Relaxed surfaces of BaHMnPCa2F4 (R3m)

Miller indices refer to the conventional cell with roughly a = 4.1 Å, c = 34.5 Å. A slab's termination, or an adsorbate's site, needn't be the most stable one. Unless it was free, the lattice is the bulk crystal's, which may come from another functional.

A (0001) slab (4 Ba, 8 Ca, 16 F, 4 H, 4 Mn and 4 P atoms), relaxed in r2SCAN with the first 16 atoms held:
40
Lattice="7.0925 0 0 0 8.1624 0 0 0 25.3526" pbc="T T F"
Ba 4.708 0.004 11.037
Ba 1.162 2.037 11.037
Ba 4.708 4.085 11.037
Ba 1.162 6.118 11.037
F 3.524 2.044 12.144
F 7.07 4.078 12.144
F 3.524 6.125 12.144
F 7.07 8.159 12.144
F 4.709 0.002 13.769
F 1.163 2.038 13.769
F 4.709 4.083 13.769
F 1.163 6.12 13.769
Ca 3.528 2.041 14.43
Ca 7.074 4.08 14.43
Ca 3.528 6.123 14.43
Ca 7.074 8.162 14.43
P 0.03 0.001 8.431
Mn 2.378 0.023 8.413
P 3.576 2.04 8.431
Mn 5.924 2.017 8.413
P 0.03 4.082 8.431
Mn 2.378 4.105 8.413
P 3.576 6.121 8.431
Mn 5.924 6.098 8.413
H 2.336 0.05 10.079
H 5.882 1.99 10.079
H 2.336 4.132 10.079
H 5.882 6.072 10.079
F 5.893 2.044 15.216
F 2.347 4.078 15.216
F 5.893 6.125 15.216
F 2.347 8.159 15.216
F 3.538 2.043 16.805
F 7.084 4.079 16.805
F 3.538 6.124 16.805
F 7.084 8.16 16.805
Ca 5.881 2.063 17.416
Ca 2.334 4.059 17.416
Ca 5.881 6.144 17.416
Ca 2.334 8.14 17.416

A (11-20) slab (12 Ba, 24 Ca, 48 F, 12 H, 12 Mn and 12 P atoms), relaxed in r2SCAN with the first 40 atoms held:
120
Lattice="7.0925 0 0 -2.3833 22.9734 0 0 0 26.0112" pbc="T T F"
Ba 3.546 0 11.981
H 1.185 0.855 11.991
Mn 1.186 2.644 11.993
P 5.908 3.137 11.995
Ca 3.543 5.071 11.982
F 1.176 5.799 11.982
F 3.539 7.341 11.987
Ca 1.174 8.094 11.986
F 5.901 8.755 11.983
F 1.169 10.38 11.989
Ba -1.192 11.487 11.981
H 3.539 12.341 11.991
Mn 3.541 14.131 11.993
P 1.17 14.624 11.995
Ca -1.195 16.558 11.982
F 3.531 17.285 11.982
F -1.199 18.828 11.987
Ca 3.528 19.581 11.986
F 1.163 20.241 11.983
F 3.524 21.867 11.989
Ba -0.001 0 14.03
H 4.731 0.855 14.02
Mn 4.733 2.644 14.018
P 2.361 3.137 14.017
Ca -0.003 5.071 14.029
F 4.723 5.799 14.029
F -0.007 7.341 14.024
Ca 4.72 8.094 14.025
F 2.355 8.755 14.028
F 4.715 10.38 14.023
Ba 2.354 11.487 14.03
H -0.007 12.341 14.02
Mn -0.005 14.131 14.018
P 4.716 14.624 14.017
Ca 2.352 16.558 14.029
F -0.015 17.285 14.029
F 2.347 18.828 14.024
Ca -0.018 19.581 14.025
F 4.709 20.241 14.028
F -0.022 21.867 14.023
H 1.405 1.041 7.332
H 3.759 12.527 7.332
Ba -0.925 11.42 7.669
Ba 1.43 22.906 7.669
F 1.394 10.273 7.772
F 3.749 21.76 7.772
Mn 0.887 2.62 7.924
P 5.724 3.191 7.863
Mn 3.241 14.106 7.924
P 0.986 14.678 7.863
F 3.528 7.389 8.123
F -0.886 8.824 8.082
F -1.21 18.875 8.123
F 1.469 20.311 8.082
F 1.365 5.832 8.218
F 3.72 17.318 8.218
Ca 3.558 5.15 8.256
Ca 1.276 8.094 8.327
Ca -1.18 16.636 8.256
Ca 3.631 19.58 8.327
F 4.83 10.484 9.75
F 0.092 21.971 9.75
Ba 0.1 0.036 9.786
H 4.742 0.747 9.834
Ba 2.455 11.522 9.786
H 0.004 12.234 9.834
Mn 4.723 2.561 9.916
P 2.305 3.045 9.865
Ca -0.024 5.018 9.947
Ca 4.818 8.175 9.948
Mn -0.015 14.048 9.916
P 4.66 14.532 9.865
Ca 2.33 16.505 9.947
Ca 0.08 19.661 9.948
F 4.75 5.841 10.06
F 0.025 7.327 10.078
F 2.419 8.864 10.096
F 0.013 17.328 10.06
F 2.38 18.813 10.078
F 4.774 20.351 10.096
F 3.572 7.327 15.933
F 5.965 8.864 15.915
F -1.166 18.813 15.933
F 1.227 20.351 15.915
F 1.204 5.841 15.951
F 3.559 17.328 15.951
Mn 1.177 2.561 16.095
P 5.851 3.045 16.146
Ca 3.522 5.018 16.064
Ca 1.271 8.175 16.063
Mn 3.531 14.048 16.095
P 1.113 14.532 16.146
Ca -1.216 16.505 16.064
Ca 3.626 19.661 16.063
Ba 3.646 0.036 16.225
H 1.196 0.747 16.177
Ba -1.092 11.522 16.225
H 3.55 12.234 16.177
F 1.284 10.484 16.261
F 3.638 21.971 16.261
Ca 4.822 8.094 17.684
Ca 0.084 19.58 17.684
Ca 0.012 5.15 17.755
F 4.912 5.832 17.793
Ca 2.367 16.636 17.755
F 0.174 17.318 17.793
F -0.018 7.389 17.888
F 2.661 8.824 17.929
F 2.337 18.875 17.888
F -2.077 20.311 17.929
Mn 4.433 2.62 18.087
P 2.178 3.191 18.148
Mn -0.305 14.106 18.087
P 4.533 14.678 18.148
F 4.94 10.273 18.239
F 0.203 21.76 18.239
Ba 2.622 11.42 18.342
Ba -2.116 22.906 18.342
H 4.951 1.041 18.679
H 0.213 12.527 18.679

A (01-18) slab (8 Ba, 16 Ca, 32 F, 8 H, 8 Mn and 8 P atoms), relaxed in r2SCAN with the first 28 atoms held:
80
Lattice="8.1624 0 0 4.0812 14.8725 0 0 0 27.483" pbc="T T F"
H 2.046 3.093 11.774
H 6.128 3.093 11.774
F 4.079 9.207 12.211
F 8.161 9.207 12.211
Ca 6.123 7.876 12.645
Ca 10.204 7.876 12.645
F 4.083 6.615 13.137
F 8.165 6.615 13.137
Mn 4.073 14.329 13.378
Mn 8.155 14.329 13.378
Ca 4.085 10.957 13.656
Ca 8.166 10.957 13.656
F 4.078 3.86 13.928
F 8.159 3.86 13.928
P 6.131 13.202 13.972
P 10.212 13.202 13.972
Ba 2.037 2.253 14.14
Ba 6.118 2.253 14.14
F 6.119 9.647 14.105
F 10.2 9.647 14.105
H 4.075 0.84 14.513
H 8.157 0.84 14.513
F 2.042 6.955 14.95
F 6.124 6.955 14.95
Ca 4.08 5.623 15.384
Ca 8.162 5.623 15.384
F 2.038 4.363 15.876
F 6.12 4.363 15.876
H 4.071 5.796 7.209
H 8.152 5.796 7.209
Mn 4.078 4.064 7.72
Mn 8.159 4.064 7.72
F 4.076 8.576 8.438
F 8.157 8.576 8.438
Ba 2.035 7.015 8.482
Ba 6.116 7.015 8.482
P 2.046 3.582 8.785
P 6.127 3.582 8.785
F 6.12 11.408 9.676
F 10.201 11.408 9.676
Ca 4.078 10.113 10.074
Ca 8.159 10.113 10.074
Mn 2.042 1.745 10.477
Mn 6.123 1.745 10.477
F 6.118 8.869 10.47
F 10.2 8.869 10.47
Ca 6.116 13.198 11.037
Ca 10.197 13.198 11.037
F 2.044 6.248 11.056
F 6.125 6.248 11.056
P 4.064 0.578 11.222
P 8.145 0.578 11.222
Ba 4.085 4.514 11.285
Ba 8.166 4.514 11.285
F 4.081 11.896 11.491
F 8.162 11.896 11.491
Ca 6.135 8.899 16.157
Ca 10.217 8.899 16.157
Mn 6.158 12.006 16.278
Mn 10.239 12.006 16.278
F 2.175 1.506 16.717
F 6.256 1.506 16.717
F 4.107 7.523 16.728
F 8.188 7.523 16.728
P 4.113 10.8 16.701
P 8.194 10.8 16.701
Ba 4.169 14.604 16.813
Ba 8.251 14.604 16.813
H 6.206 13.349 17.494
H 10.287 13.349 17.494
Ca 2.261 3.339 17.884
Ca 6.342 3.339 17.884
F 3.859 5.114 17.885
F 7.94 5.114 17.885
F 4.291 2.538 18.459
F 8.372 2.538 18.459
Ca 4.006 7.1 18.825
Ca 8.087 7.1 18.825
F 1.964 7.048 19.506
F 6.045 7.048 19.506

A (0 1 -1 14) slab (12 Ba, 24 Ca, 48 F, 12 H, 12 Mn and 12 P atoms), relaxed in r2SCAN with the first 60 atoms held:
120
Lattice="8.1624 0 0 4.0812 20.137 0 0 0 31.409" pbc="T T F"
Ca 2.037 0.022 13.319
Ca 6.118 0.022 13.319
H 4.075 7.278 13.414
H 8.157 7.278 13.414
Ba 2.037 8.739 13.44
Ba 6.118 8.739 13.44
F 4.084 18.776 13.395
F 8.165 18.776 13.395
Ca 6.123 14.556 13.531
Ca 10.204 14.556 13.531
F 4.079 15.956 13.475
F 8.161 15.956 13.475
F 4.078 10.343 13.673
F 8.159 10.343 13.673
F 4.083 13.209 13.662
F 8.165 13.209 13.662
Mn 2.048 3.343 13.969
Mn 6.13 3.343 13.969
P 4.072 2.096 14.234
P 8.153 2.096 14.234
Ca 4.085 17.247 15.342
Ca 8.166 17.247 15.342
H 2.046 4.365 15.437
H 6.128 4.365 15.437
F 6.119 15.863 15.418
F 10.2 15.863 15.418
Ba 4.085 5.826 15.463
Ba 8.166 5.826 15.463
F 6.124 13.043 15.498
F 10.205 13.043 15.498
Ca 4.08 11.643 15.553
Ca 8.162 11.643 15.553
F 2.044 7.43 15.696
F 6.125 7.43 15.696
F 6.12 10.296 15.684
F 10.201 10.296 15.684
Mn 4.073 0.43 15.991
Mn 8.155 0.43 15.991
P 6.131 19.321 16.256
P 10.212 19.321 16.256
F 4.084 12.95 17.44
F 8.165 12.95 17.44
Ca 6.118 14.334 17.365
Ca 10.2 14.334 17.365
H 4.075 1.452 17.46
H 8.157 1.452 17.46
Ba 2.037 2.913 17.486
Ba 6.118 2.913 17.486
F 4.079 10.13 17.521
F 8.161 10.13 17.521
Ca 2.041 8.731 17.576
Ca 6.123 8.731 17.576
F 4.078 4.518 17.719
F 8.159 4.518 17.719
F 4.083 7.384 17.707
F 8.165 7.384 17.707
Mn 6.13 17.654 18.014
Mn 10.211 17.654 18.014
P 4.072 16.408 18.279
P 8.153 16.408 18.279
Mn 4.015 12.056 7.814
Mn 8.096 12.056 7.814
H 4.018 13.858 7.782
H 8.1 13.858 7.782
P 6.057 11.307 8.705
P 10.139 11.307 8.705
Ba 6.08 14.791 9.287
Ba 10.161 14.791 9.287
F 4.047 16.296 9.64
F 8.128 16.296 9.64
Mn 1.956 9.201 9.997
Mn 6.037 9.201 9.997
P 4.023 8.069 10.669
P 8.104 8.069 10.669
Ba 4.036 11.696 11.388
Ba 8.117 11.696 11.388
H 6.064 10.26 11.491
H 10.145 10.26 11.491
F 6.089 13.429 11.548
F 10.171 13.429 11.548
Ca 4.068 17.381 11.626
Ca 8.15 17.381 11.626
F 6.122 18.774 11.556
F 10.203 18.774 11.556
F 6.11 16.1 11.675
F 10.191 16.1 11.675
Mn 4.131 6.323 12.101
Mn 8.212 6.323 12.101
P 2.105 5.407 12.589
P 6.186 5.407 12.589
F 6.11 10.501 19.314
F 10.191 10.501 19.314
Ca 4.07 11.433 19.253
Ca 8.152 11.433 19.253
Ca 4.087 5.932 19.479
Ca 8.168 5.932 19.479
Ba 4.084 20.008 19.546
Ba 8.165 20.008 19.546
F 2.045 4.711 19.64
F 6.126 4.711 19.64
F 2.051 7.498 19.571
F 6.132 7.498 19.571
H 6.125 18.622 19.564
H 10.206 18.622 19.564
F 2.043 1.649 19.772
F 6.124 1.649 19.772
Ca 2.047 3.164 21.423
Ca 6.128 3.164 21.423
F 4.089 4.654 21.379
F 8.17 4.654 21.379
Ca 2.093 8.633 21.447
Ca 6.174 8.633 21.447
F 4.091 7.409 21.496
F 8.172 7.409 21.496
F 4.086 2.076 21.723
F 8.168 2.076 21.723
Ca 4.095 5.806 23.197
Ca 8.176 5.806 23.197
F 2.053 4.755 23.266
F 6.134 4.755 23.266

A (0001) slab (12 Ba, 24 Ca, 48 F, 12 H, 12 Mn and 12 P atoms, net moment 4 μB), relaxed in r2SCAN with the first 48 atoms held:
120
Lattice="10.8134 0 0 -3.1425 16.0612 0 0 0 27.2867" pbc="T T F"
H 2.322 0.448 12.117
H 9.26 1.779 12.117
H 5.402 3.125 12.117
H 1.527 4.456 12.117
H 8.483 5.802 12.117
H 4.608 7.133 12.117
H 0.751 8.479 12.117
H 7.689 9.809 12.117
H 3.831 11.155 12.117
H -0.044 12.486 12.117
H 6.912 13.832 12.117
H 3.037 15.163 12.117
Ba 0.003 0.003 12.971
Ba 6.944 1.336 12.971
Ba 3.083 2.68 12.971
Ba 10.024 4.013 12.971
Ba 6.164 5.357 12.971
Ba 2.292 6.69 12.971
Ba -1.569 8.034 12.971
Ba 5.372 9.367 12.971
Ba 1.512 10.711 12.971
Ba 8.453 12.044 12.971
Ba 4.593 13.388 12.971
Ba 0.72 14.721 12.971
F 4.627 0.893 14.078
F 0.765 2.235 14.078
F 7.707 3.57 14.078
F 3.846 4.912 14.078
F -0.025 6.246 14.078
F 6.927 7.589 14.078
F 3.055 8.923 14.078
F -0.806 10.266 14.078
F 6.136 11.6 14.078
F 2.275 12.943 14.078
F -1.596 14.277 14.078
F 5.355 15.62 14.078
F 0.002 0.001 15.703
F 6.945 1.337 15.703
F 3.082 2.678 15.703
F 10.026 4.014 15.703
F 6.163 5.355 15.703
F 2.293 6.691 15.703
F -1.57 8.032 15.703
F 5.374 9.368 15.703
F 1.511 10.709 15.703
F 8.455 12.044 15.703
F 4.592 13.386 15.703
F 0.722 14.721 15.703
Ca 1.743 10.61 8.346
Ca 8.275 12.097 8.329
Ca 9.177 7.765 8.396
Ca 0.788 14.914 8.361
P -0.806 10.227 9.539
P 2.285 12.971 9.731
P -1.552 14.246 9.748
P 7.008 7.506 10.04
P 6.225 11.703 10.018
P 4.558 0.844 10.077
P -0.116 6.261 10.073
P 3.082 9.018 10.069
P 7.818 3.327 10.243
P 3.832 4.908 10.217
P 5.391 15.831 10.231
Mn 2.211 0.497 10.327
P 0.588 2.228 10.294
Mn 5.375 3.135 10.279
Mn 1.517 4.473 10.285
Mn 4.607 7.098 10.261
Mn 0.816 8.412 10.336
Mn 7.615 9.76 10.326
Mn 3.951 11.229 10.33
Mn -0.026 12.445 10.301
Mn 6.903 14.002 10.328
Mn 3.1 15.209 10.337
Mn 8.447 5.627 10.374
Mn 9.285 1.783 10.53
Ca -0.027 6.234 16.237
Ca 4.638 0.877 16.334
Ca 0.996 2.106 16.321
Ca 7.47 3.635 16.317
Ca 6.923 7.598 16.288
Ca 3.039 8.941 16.271
Ca 5.11 15.489 16.299
Ca 3.837 4.839 16.35
Ca -0.765 10.381 16.37
Ca 6.148 11.629 16.362
Ca -1.355 14.293 16.412
Ca 2.201 13 16.51
F -0.015 12.466 16.944
F 2.441 0.481 16.976
F 5.339 3.113 16.994
F 1.536 4.507 17.038
F 3.939 11.021 17.01
F 2.97 15.222 17.027
F 8.457 5.846 17.058
F 4.593 7.213 17.116
F 0.792 8.491 17.056
F 7.64 9.729 17.082
F 6.38 13.847 17.463
F 9.164 0.613 18.06
F 0.61 2.527 18.61
F 8.016 3.615 18.603
F -0.051 6.342 18.581
F -1.817 14.353 18.583
F 2.644 12.583 18.745
F 3.533 5.221 18.786
F 6.852 7.369 18.771
F 2.928 8.992 18.786
F -1 9.822 18.759
F 6.173 11.262 18.805
Ca 7.117 14.989 19.146
Ca 1.372 4.612 19.209
Ca 8.624 5.732 19.223
Ca 0.664 8.427 19.213
Ca 7.618 9.571 19.25
Ca 3.987 11.03 19.164
Ca 4.445 7.194 19.268
Ca 9.473 2.226 19.58
F -0.705 4.295 20.211
F 9.877 0.417 20.696
